Relaxed structures: Fd-3m ZnAl2O4(111) on Cm AlGa3N4(010) [wurtzite (11-20)]

2 cells of ZnAl2O4(111) on 1 of AlGa3N4(010), with [1-10] along [001]; the film is strained by +4.1% and −3.9% in the plane and +0.1% along its normal. The learned potential PET-MAD placed the film on the substrate, for up to three pairs of terminations. DFT then relaxed up to 6 Å on each side of the interface, with the rest of the substrate held and the rest of the film rigid, and the same atoms of each slab alone.

The interface (44 Al, 36 Ga, 48 N, 64 O and 16 Zn atoms), relaxed in r2SCAN+rVV10:
208
Lattice="5.4754 0 0 0.0009 10.2742 0 0 0 50.4" pbc="T T F"
N 0.877 0.645 6.74
N 2.756 3.216 6.848
N 0.904 5.853 6.783
N 2.712 8.364 6.796
Ga 1.083 2.449 7.005
Ga 2.538 5.029 6.99
Al 1.093 7.612 7.024
Ga 2.558 10.172 6.993
Ga 5.45 0.002 8.309
N 3.646 0.691 8.349
Al 3.665 2.589 8.341
Ga 5.462 5.155 8.309
Ga 3.67 7.72 8.32
N 5.436 3.203 8.359
N 3.65 5.781 8.351
N 0.036 8.324 8.374
N 0.9 0.633 9.929
N 2.783 3.173 9.948
N 0.909 5.814 9.934
N 2.714 8.336 9.942
Ga 2.737 0.014 9.966
Ga 0.919 2.582 9.967
Ga 2.731 5.136 9.96
Al 0.922 7.716 9.966
N 3.658 0.689 11.523
Al 3.653 2.587 11.523
N 5.441 3.205 11.523
Ga 0.01 5.158 11.523
N 3.652 5.774 11.523
Ga 3.652 7.718 11.523
N 0.042 8.312 11.523
Ga 0.001 10.273 11.523
Ga 2.747 0.021 13.104
N 0.914 0.637 13.104
Ga 0.914 2.581 13.104
N 2.779 3.175 13.104
Ga 2.738 5.136 13.104
N 0.921 5.827 13.104
Al 0.916 7.724 13.104
N 2.704 8.342 13.104
N 3.658 0.689 14.684
Al 3.653 2.587 14.684
N 5.441 3.205 14.684
Ga 0.01 5.158 14.684
N 3.652 5.774 14.684
Ga 3.652 7.718 14.684
N 0.042 8.312 14.684
Ga 0.001 10.273 14.684
Ga 2.747 0.021 16.265
N 0.914 0.637 16.265
Ga 0.914 2.581 16.265
N 2.779 3.175 16.265
Ga 2.738 5.136 16.265
N 0.921 5.827 16.265
Al 0.916 7.724 16.265
N 2.704 8.342 16.265
N 3.658 0.689 17.846
Al 3.653 2.587 17.846
N 5.441 3.205 17.846
Ga 0.01 5.158 17.846
N 3.652 5.774 17.846
Ga 3.652 7.718 17.846
N 0.042 8.312 17.846
Ga 0.001 10.273 17.846
Ga 2.741 0.04 19.405
N 0.917 0.652 19.401
Ga 0.902 2.602 19.442
Al 0.929 7.703 19.396
N 2.702 8.353 19.394
N 2.773 3.17 19.454
Ga 2.751 5.118 19.45
N 0.925 5.81 19.467
Ga 5.467 0.004 20.941
Ga 3.683 7.687 20.895
N 3.666 0.699 20.95
N 5.422 3.225 21.014
N 0.06 8.295 20.965
Al 3.632 2.604 21.083
Ga 0.026 5.155 21.098
N 3.653 5.759 21.051
Ga 2.732 0.062 22.529
N 0.943 0.706 22.486
Al 1.004 7.658 22.495
N 2.719 8.375 22.46
Ga 0.864 2.652 22.626
N 2.74 3.174 22.717
Ga 2.772 5.103 22.711
N 0.951 5.784 22.772
Ga 3.888 7.687 23.715
Ga 5.303 0.086 23.84
N 0.106 8.467 23.909
N 3.621 0.653 24.037
N 3.817 5.91 24.137
N 5.325 3.092 24.189
Al 3.522 2.445 24.418
Ga 0.01 4.963 24.496
Al 0.541 8.417 25.638
Zn 0.712 2 25.696
O 2.503 2.407 25.957
Zn 3.256 6.516 25.963
O 0.596 9.991 26.416
O 0.575 5.088 26.474
O 1.835 7.66 26.516
O 4.751 7.67 26.608
O 3.347 4.822 26.658
O 3.362 10.143 26.714
O 4.859 2.458 26.872
Al 3.412 1.581 27.479
Al 4.684 4.114 27.596
Al 1.99 9.45 27.648
Al 2 4.326 27.659
Al 0.536 6.768 27.681
Al 4.66 9.412 27.706
O 3.233 3.264 28.546
O 0.594 8.509 28.553
O 2.063 0.754 28.661
O 0.622 3.685 28.746
O 4.808 5.835 28.718
O 1.805 5.887 28.699
O 4.576 0.663 28.788
O 3.291 8.747 28.813
Zn 0.569 1.79 29.335
Zn 3.325 6.896 29.384
Al 3.293 0.036 29.964
Al 0.556 5.151 29.968
Zn 3.288 3.386 30.502
Zn 0.557 8.55 30.533
O 3.282 1.545 31.155
O 1.8 4.441 31.19
O 4.782 4.455 31.185
O 0.545 6.682 31.155
O 2.045 9.592 31.185
O 4.538 9.578 31.19
O 0.546 1.802 31.313
O 3.284 6.939 31.313
Al 1.918 0.914 32.276
Al 4.656 0.915 32.277
Al 0.55 3.483 32.277
Al 1.918 6.053 32.277
Al 4.656 6.051 32.276
Al 3.288 8.621 32.277
O 3.29 0.029 33.24
O 0.552 5.166 33.24
O 0.554 0.285 33.398
O 1.792 2.512 33.366
O 4.775 2.526 33.363
O 3.293 5.422 33.398
O 4.53 7.649 33.366
O 2.038 7.663 33.363
Zn 3.283 3.553 34.026
Zn 0.545 8.69 34.026
Al 0.551 1.771 34.605
Al 3.289 6.908 34.605
Zn 0.555 5.126 35.184
Zn 3.293 10.263 35.184
O 1.8 1.016 35.848
O 4.782 1.03 35.844
O 0.544 3.257 35.813
O 2.045 6.167 35.844
O 4.538 6.153 35.848
O 3.282 8.394 35.813
O 3.284 3.514 35.971
O 0.547 8.651 35.971
Al 0.55 0.059 36.935
Al 1.918 2.628 36.935
Al 4.656 2.626 36.934
Al 3.288 5.196 36.935
Al 1.919 7.763 36.934
Al 4.656 7.765 36.935
O 0.552 1.742 37.898
O 3.29 6.879 37.898
O 2.038 4.238 38.021
O 4.53 4.224 38.024
O 1.793 9.361 38.024
O 4.776 9.375 38.021
O 3.292 1.997 38.056
O 0.555 7.135 38.056
Zn 3.28 0.151 38.722
Zn 0.543 5.255 38.755
Al 0.546 8.635 39.246
Al 3.283 3.555 39.296
Zn 0.543 1.824 39.81
Zn 3.281 6.874 39.867
O 0.545 10.234 40.432
O 2.032 2.787 40.477
O 4.534 2.79 40.481
O 3.281 5.046 40.454
O 1.813 7.999 40.479
O 4.751 7.999 40.475
O 3.281 0.189 40.734
O 0.545 5.363 40.654
Al 1.861 9.532 41.538
Al 4.703 9.532 41.536
Al 3.281 2.038 41.577
Al 1.922 4.571 41.746
Al 4.642 4.567 41.743
Al 0.544 7.037 41.705
O 3.28 3.591 42.546
O 0.543 8.778 42.53
O 1.832 6.177 42.614
O 4.73 6.175 42.607
O 0.544 3.885 42.691
O 1.998 0.985 42.801
O 4.564 0.983 42.799
O 3.282 8.997 42.838
Zn 0.542 2.153 42.999
Zn 3.283 7.107 43.116
Al 3.282 0.241 43.663

The strained slab of Fd-3m ZnAl2O4(111) alone (32 Al, 64 O and 16 Zn atoms), relaxed in r2SCAN+rVV10:
112
Lattice="5.4754 0 0 0.0009 10.2742 0 0 0 32" pbc="T T F"
Al 0.562 8.455 7.036
Zn 0.561 1.61 7.468
Zn 3.3 6.495 7.591
O 1.867 7.681 7.748
O 4.731 7.683 7.746
O 0.562 9.984 7.764
O 3.298 4.777 7.915
O 2.012 2.502 7.995
O 4.586 2.503 7.997
O 0.563 5.088 8.042
O 3.299 10.174 8.069
Al 3.298 1.654 8.918
Al 1.923 4.112 8.875
Al 4.675 4.114 8.874
Al 0.562 6.621 9.033
Al 1.988 9.444 9.088
Al 4.61 9.444 9.089
O 0.561 8.476 9.826
O 3.3 3.312 9.962
O 2.034 0.685 10.131
O 4.562 0.685 10.134
O 0.56 3.638 10.144
O 1.815 5.879 10.111
O 4.78 5.88 10.108
O 3.298 8.718 10.162
Zn 0.561 1.812 10.764
Zn 3.299 6.847 10.809
Al 0.56 5.117 11.324
Al 3.298 0.043 11.379
Zn 3.3 3.41 11.876
Zn 0.563 8.517 11.908
O 3.288 1.536 12.55
O 1.806 4.433 12.585
O 4.788 4.447 12.581
O 0.551 6.674 12.55
O 2.051 9.584 12.581
O 4.544 9.57 12.585
O 0.552 1.793 12.708
O 3.29 6.931 12.708
Al 1.924 0.906 13.671
Al 4.662 0.907 13.673
Al 0.556 3.475 13.672
Al 1.925 6.044 13.673
Al 4.662 6.043 13.671
Al 3.294 8.612 13.672
O 3.296 0.021 14.636
O 0.559 5.158 14.636
O 0.561 0.277 14.793
O 1.798 2.504 14.761
O 4.782 2.518 14.758
O 3.299 5.414 14.793
O 4.536 7.641 14.761
O 2.044 7.655 14.758
Zn 3.289 3.545 15.421
Zn 0.551 8.682 15.421
Al 0.557 1.763 16.001
Al 3.295 6.9 16.001
Zn 0.561 5.117 16.58
Zn 3.299 10.255 16.58
O 1.806 1.008 17.243
O 4.788 1.022 17.239
O 0.55 3.249 17.208
O 4.544 6.145 17.243
O 2.051 6.159 17.239
O 3.289 8.386 17.208
O 3.29 3.506 17.366
O 0.553 8.643 17.366
Al 0.556 0.051 18.33
Al 1.924 2.62 18.331
Al 4.662 2.618 18.329
Al 3.294 5.188 18.33
Al 1.925 7.755 18.329
Al 4.662 7.757 18.331
O 0.558 1.733 19.294
O 3.297 6.87 19.294
O 2.044 4.23 19.416
O 4.536 4.216 19.419
O 1.799 9.353 19.419
O 4.782 9.367 19.416
O 3.298 1.989 19.451
O 0.561 7.126 19.451
Zn 3.287 0.142 20.117
Zn 0.549 5.247 20.151
Al 0.552 8.627 20.642
Al 3.289 3.547 20.692
Zn 0.549 1.815 21.205
Zn 3.288 6.866 21.262
O 3.288 5.037 21.85
O 0.552 10.226 21.827
O 2.038 2.779 21.873
O 4.54 2.782 21.877
O 1.819 7.991 21.874
O 4.758 7.991 21.87
O 0.551 5.355 22.049
O 3.288 0.181 22.129
Al 1.867 9.524 22.933
Al 4.709 9.524 22.931
Al 3.287 2.03 22.972
Al 1.928 4.562 23.142
Al 4.648 4.559 23.139
Al 0.551 7.029 23.101
O 3.286 3.583 23.941
O 0.549 8.77 23.925
O 1.838 6.169 24.009
O 4.736 6.167 24.003
O 0.55 3.877 24.086
O 2.004 0.977 24.196
O 4.571 0.975 24.195
O 3.288 8.989 24.233
Zn 0.548 2.145 24.395
Zn 3.289 7.099 24.512
Al 3.288 0.233 25.058
